Relaxed point defects in SnO2 (P42/mnm)

Each is one defect in a periodic cell, named by the atoms that it adds and removes. Nearby atoms may have rearranged, and its site needn't be the most stable one. Unless it was free, the lattice is the bulk crystal's, which may come from another functional.

N in place of one O atom (NO47Sn24, charge +1), relaxed in HSE06:
72
Lattice="9.52 0 0 0 9.52 0 0 0 9.6024" pbc="T T T"
N 1.428 1.432 0
O 6.218 1.454 0
O 3.317 3.313 0
O 8.07 3.299 0.001
Sn 4.769 4.77 0
Sn 9.501 4.781 0.001
O 1.447 6.223 0
O 6.21 6.217 0
O 8.019 8.014 0
O 3.303 8.065 -0.001
Sn 9.422 9.422 0
Sn 4.78 9.502 -0.001
O 3.808 0.917 1.575
O 8.6 0.923 1.587
Sn 2.436 2.444 1.647
Sn 7.134 2.388 1.599
O 0.92 3.821 1.58
O 5.682 3.845 1.605
O 3.838 5.677 1.605
O 8.589 5.676 1.607
Sn 2.388 7.135 1.598
Sn 7.117 7.119 1.617
O 0.931 8.609 1.586
O 5.679 8.597 1.607
Sn 0.013 0.013 3.2
O 1.469 1.476 3.194
O 6.205 1.46 3.192
O 3.324 3.32 3.231
O 8.068 3.291 3.2
Sn 4.779 4.779 3.211
Sn 9.513 4.756 3.206
O 1.452 6.215 3.192
O 6.222 6.229 3.218
O 3.294 8.065 3.199
O 8.074 8.07 3.185
Sn 4.753 9.515 3.204
O 3.836 0.925 4.8
O 8.601 0.922 4.801
Sn 2.372 2.373 4.802
Sn 7.137 2.374 4.801
O 0.929 3.842 4.802
O 5.697 3.845 4.802
O 3.84 5.692 4.801
O 8.599 5.684 4.803
Sn 2.374 7.137 4.801
Sn 7.163 7.164 4.801
O 0.927 8.607 4.801
O 5.688 8.604 4.8
Sn 0.013 0.013 6.402
O 1.47 1.474 6.409
O 6.209 1.457 6.41
O 3.325 3.32 6.372
O 8.07 3.29 6.403
Sn 4.778 4.779 6.392
Sn 9.514 4.753 6.399
O 1.454 6.21 6.411
O 6.222 6.229 6.384
O 3.295 8.064 6.403
O 8.074 8.07 6.417
Sn 4.755 9.514 6.397
O 3.815 0.916 8.023
O 8.604 0.927 8.016
Sn 2.443 2.437 7.955
Sn 7.135 2.388 8.004
O 0.921 3.813 8.028
O 5.683 3.845 7.998
O 3.839 5.677 7.997
O 8.59 5.674 7.996
Sn 2.387 7.134 8.004
Sn 7.118 7.118 7.986
O 0.927 8.605 8.015
O 5.681 8.596 7.995

N in place of one O atom (NO47Sn24, atomic moments summing to 0.6 μB), loosely relaxed in HSE06:
72
Lattice="9.52 0 0 0 9.52 0 0 0 9.6024" pbc="T T T"
O 3.842 0.917 1.592
O 8.572 0.902 1.603
Sn 2.401 2.399 1.614
Sn 7.138 2.376 1.598
O 0.923 3.844 1.592
O 5.693 3.843 1.599
O 3.843 5.687 1.599
O 8.59 5.677 1.597
Sn 2.379 7.136 1.598
Sn 7.131 7.129 1.603
O 0.909 8.574 1.603
O 5.682 8.59 1.597
O 1.457 1.457 3.204
O 6.208 1.461 3.197
O 3.31 3.305 3.206
O 8.067 3.295 3.197
Sn -0.001 4.757 3.197
Sn 4.765 4.762 3.198
O 1.46 6.209 3.198
O 6.217 6.216 3.202
O 3.3 8.062 3.197
O 8.062 8.055 3.195
Sn 0 9.518 3.196
Sn 4.759 9.517 3.197
O 3.837 0.919 4.796
O 8.591 0.914 4.796
Sn 2.375 2.373 4.796
Sn 7.139 2.375 4.796
O 0.924 3.836 4.796
O 5.688 3.838 4.796
O 3.839 5.682 4.796
O 8.596 5.678 4.797
Sn 2.378 7.136 4.796
Sn 7.145 7.142 4.796
O 0.919 8.591 4.796
O 5.683 8.596 4.796
O 1.457 1.457 6.388
O 6.208 1.46 6.395
O 3.31 3.305 6.386
O 8.067 3.295 6.396
Sn 0 4.756 6.396
Sn 4.765 4.762 6.394
O 1.46 6.208 6.395
O 6.216 6.217 6.39
O 3.301 8.061 6.395
O 8.062 8.056 6.397
Sn 0 9.518 6.396
Sn 4.76 9.516 6.395
O 3.843 0.917 8
O 8.573 0.902 7.989
Sn 2.402 2.399 7.978
Sn 7.139 2.376 7.994
O 0.923 3.843 8.001
O 5.693 3.843 7.994
O 3.842 5.687 7.994
O 8.59 5.677 7.995
Sn 2.379 7.135 7.994
Sn 7.132 7.129 7.989
O 0.909 8.573 7.989
O 5.683 8.591 7.995
N 1.44 1.441 9.597
O 6.216 1.458 9.597
O 3.325 3.319 9.597
O 8.077 3.287 9.597
Sn 4.765 4.762 9.597
Sn 9.515 4.768 9.597
O 1.457 6.217 9.597
O 6.214 6.215 9.597
O 8.044 8.037 9.597
O 3.294 8.07 9.597
Sn 4.771 9.513 9.597
Sn 9.474 9.473 9.597

N in place of one O atom (NO47Sn24, charge -1), loosely relaxed in HSE06:
72
Lattice="9.52 0 0 0 9.52 0 0 0 9.6024" pbc="T T T"
O 3.885 0.931 1.619
O 8.546 0.888 1.629
Sn 2.347 2.345 1.561
Sn 7.144 2.375 1.6
O 0.934 3.886 1.619
O 5.706 3.85 1.603
O 3.85 5.703 1.603
O 8.594 5.687 1.594
Sn 2.376 7.143 1.6
Sn 7.154 7.152 1.594
O 0.891 8.546 1.629
O 5.69 8.593 1.594
Sn 4.771 0.002 3.198
O 1.449 1.449 3.222
O 6.217 1.468 3.21
O 3.291 3.289 3.181
O 8.067 3.308 3.201
Sn 4.749 4.748 3.192
Sn 0.004 4.77 3.198
O 1.469 6.217 3.21
O 6.212 6.212 3.195
O 3.31 8.065 3.201
O 8.055 8.052 3.213
Sn 9.516 9.515 3.2
O 3.844 0.92 4.799
O 8.585 0.914 4.799
Sn 2.379 2.377 4.799
Sn 7.148 2.385 4.799
O 0.924 3.844 4.799
O 5.68 3.837 4.798
O 3.837 5.676 4.799
O 8.593 5.679 4.798
Sn 2.387 7.147 4.798
Sn 7.127 7.126 4.799
O 0.916 8.586 4.799
O 5.682 8.593 4.799
Sn 4.771 0.002 6.399
O 1.447 1.45 6.376
O 6.216 1.469 6.388
O 3.293 3.288 6.417
O 8.068 3.307 6.397
Sn 4.75 4.748 6.405
Sn 0.003 4.77 6.399
O 1.467 6.219 6.387
O 6.212 6.213 6.403
O 3.311 8.063 6.396
O 8.055 8.051 6.384
Sn 9.515 9.514 6.397
O 3.883 0.929 7.979
O 8.544 0.886 7.968
Sn 2.346 2.345 8.036
Sn 7.143 2.375 7.997
O 0.937 3.889 7.978
O 5.707 3.851 7.994
O 3.849 5.702 7.994
O 8.593 5.686 8.003
Sn 2.376 7.142 7.997
Sn 7.154 7.152 8.004
O 0.892 8.548 7.969
O 5.691 8.594 8.003
Sn 0.043 0.042 9.6
Sn 4.75 0.013 9.6
N 1.451 1.459 9.599
O 6.215 1.467 9.6
O 3.345 3.338 9.6
O 8.068 3.298 9.6
Sn 0.015 4.748 9.6
Sn 4.768 4.766 9.6
O 1.466 6.217 9.6
O 6.225 6.225 9.6
O 3.302 8.065 9.6
O 8.083 8.08 9.6
